Relaxed structures: Ho on CdSe(0001)

The contact is strained to fit the semiconductor's face, in one or more orientations, and the learned potential PET-MAD chose the terminations. DFT then relaxed each cell, with the semiconductor's middle held.

A periodic cell with two interfaces (Cd21Ho22Se26), relaxed in r2SCAN:
69
Lattice="0 7.5277 0 -6.5192 -3.7639 0 2.3644 4.6266 42.6302" pbc="T T T"
Se -4.346 2.509 1.332
Se 0 2.509 1.332
Se -2.173 6.273 1.332
Cd -4.346 0 2.212
Cd -2.173 3.764 2.212
Cd 0 7.528 2.212
Se -4.346 0 4.877
Se -2.173 3.764 4.877
Se 0 7.528 4.877
Cd -4.346 2.509 5.757
Cd 0 2.509 5.757
Cd -2.173 6.273 5.757
Se -4.345 2.506 8.443
Se -0.002 2.505 8.439
Se -2.17 6.27 8.422
Cd -4.339 -0.011 9.308
Cd -2.171 3.767 9.318
Cd -0.002 7.521 9.318
Se -4.24 -0.085 12.001
Se -2.158 3.884 12.014
Se -0.095 7.469 12.015
Ho -2.215 1.39 13.327
Ho 0.162 4.97 13.342
Ho -4.443 4.909 13.367
Se -0.012 2.509 14.802
Ho -4.348 2.508 16.531
Ho -1.279 4.374 16.614
Ho -0.995 8.021 16.626
Ho -4.295 -1.132 16.651
Ho -2.18 2.477 19.33
Ho -5.404 4.43 19.373
Ho 1.002 4.395 19.359
Ho -2.192 6.286 19.429
Ho -4.37 2.47 22.016
Ho -1.112 8.161 22.105
Ho -1.128 4.43 22.161
Ho -4.325 6.288 22.169
Ho 1.082 8.033 24.722
Ho -2.268 2.547 24.846
Ho 1.043 4.469 24.894
Ho -2.041 6.317 25.108
Se 0.005 2.329 26.58
Se -3.302 4.389 26.895
Se -3.304 0.804 26.962
Ho 1.131 6.394 27.955
Ho -4.501 6.386 28.505
Ho -1.715 2.867 28.655
Se 0.257 4.49 29.787
Cd 0.036 8.29 30.461
Cd -3.269 1.376 30.838
Cd -2.875 5.299 30.902
Se 0.199 8.354 33.209
Se -4.13 0.856 33.351
Se -1.988 4.626 33.357
Cd 0.202 3.32 34.159
Cd -4.169 3.37 34.215
Cd -1.954 7.143 34.225
Se -4.155 3.372 36.874
Se 0.191 3.372 36.874
Se -1.982 7.136 36.874
Cd -4.155 0.863 37.753
Cd -1.982 4.627 37.753
Cd 0.191 8.391 37.753
Se -4.155 0.863 40.418
Se -1.982 4.627 40.418
Se 0.191 8.391 40.418
Cd -4.155 3.372 41.298
Cd 0.191 3.372 41.298
Cd -1.982 7.136 41.298

A periodic cell with two interfaces (Cd36Ho32Se43), relaxed in r2SCAN:
111
Lattice="0 7.5277 0 -10.8653 -3.7639 0 -3.3915 -2.0468 38.7518" pbc="T T T"
Se -10.865 -1.255 1.332
Se -6.519 -1.255 1.332
Se -8.692 2.509 1.332
Se -4.346 2.509 1.332
Se -2.173 6.273 1.332
Cd -10.865 -3.764 2.212
Cd -8.692 0 2.212
Cd -4.346 0 2.212
Cd -6.519 3.764 2.212
Cd -2.173 3.764 2.212
Se -10.865 -3.764 4.877
Se -8.692 0 4.877
Se -4.346 0 4.877
Se -6.519 3.764 4.877
Se -2.173 3.764 4.877
Cd -10.865 -1.255 5.757
Cd -6.519 -1.255 5.757
Cd -8.692 2.509 5.757
Cd -4.346 2.509 5.757
Cd -2.173 6.273 5.757
Se -10.936 -1.196 8.407
Se -8.659 2.549 8.366
Se -2.273 6.51 8.391
Se -4.202 2.459 8.498
Se -6.616 -1.505 8.553
Cd -8.702 0.018 8.97
Cd -10.849 -3.714 9.147
Cd -2.173 4.021 9.062
Cd -6.435 3.459 9.652
Cd -4.515 -0.068 9.844
Se -9.123 -2.961 11.682
Ho -6.686 -1.278 11.729
Se -8.965 0.495 11.727
Ho -4.143 2.389 11.745
Se -2.069 4.391 11.814
Se -1.978 0.628 11.877
Cd -7.231 2.616 12.232
Ho -10.896 2.524 12.656
Ho -11.005 -1.222 12.8
Se -5.35 0.536 13.598
Se -5.303 4.514 13.553
Ho -8.383 -3.109 14.67
Ho -2.607 0.601 14.698
Ho -8.335 0.662 14.658
Ho -2.626 4.426 14.685
Ho -5.537 2.538 15.66
Ho -5.543 -1.25 15.79
Ho -10.905 2.508 15.99
Ho -10.937 -1.221 16.063
Ho -2.828 -1.278 17.824
Ho -8.205 -1.218 17.819
Ho -2.888 2.52 17.801
Ho -8.153 2.566 17.828
Ho -5.537 0.627 18.911
Ho -5.523 4.419 18.901
Ho -10.97 -3.164 18.958
Ho -10.909 0.702 18.984
Ho -8.272 -3.049 20.809
Ho -2.759 0.588 20.842
Ho -2.761 4.361 20.842
Ho -8.283 0.744 20.974
Ho -5.471 2.429 22.039
Ho -5.514 -1.173 22.101
Ho -10.907 2.637 22.529
Se -2.804 -1.338 22.94
Se -8.229 -1.225 22.943
Se -2.735 2.471 22.928
Se -8.107 2.769 23.102
Ho -10.907 -1.089 23.543
Ho -3.58 0.552 24.757
Ho -7.303 0.75 24.781
Ho -3.628 4.263 24.84
Se -10.974 -3.467 25.034
Ho -8.174 -2.817 25.34
Se -5.632 -1.444 25.315
Cd -11.679 1.207 25.555
Se -9.4 -0.434 26.162
Cd -5.305 2.166 26.825
Cd -13.067 -1.562 26.985
Cd -2.797 -1.002 27.241
Cd -8.523 2.241 27.285
Se -7.748 -2.088 29.13
Se -12.062 -2.033 29.43
Se -5.615 1.722 29.479
Se -9.899 1.754 29.508
Se -3.437 5.482 29.602
Cd -9.792 -3.236 30.324
Cd -7.779 0.293 30.309
Cd -12.101 0.452 30.336
Cd -5.743 4.258 30.331
Cd -3.39 0.527 30.359
Se -9.911 -3.301 32.995
Se -12.084 0.462 32.995
Se -7.738 0.462 32.995
Se -3.391 0.462 32.995
Se -5.565 4.226 32.995
Cd -12.084 -2.047 33.875
Cd -7.738 -2.047 33.875
Cd -9.911 1.717 33.875
Cd -5.565 1.717 33.875
Cd -3.391 5.481 33.875
Se -12.084 -2.047 36.54
Se -7.738 -2.047 36.54
Se -9.911 1.717 36.54
Se -5.565 1.717 36.54
Se -3.391 5.481 36.54
Cd -9.911 -3.301 37.419
Cd -12.084 0.462 37.419
Cd -7.738 0.462 37.419
Cd -3.391 0.462 37.419
Cd -5.565 4.226 37.419
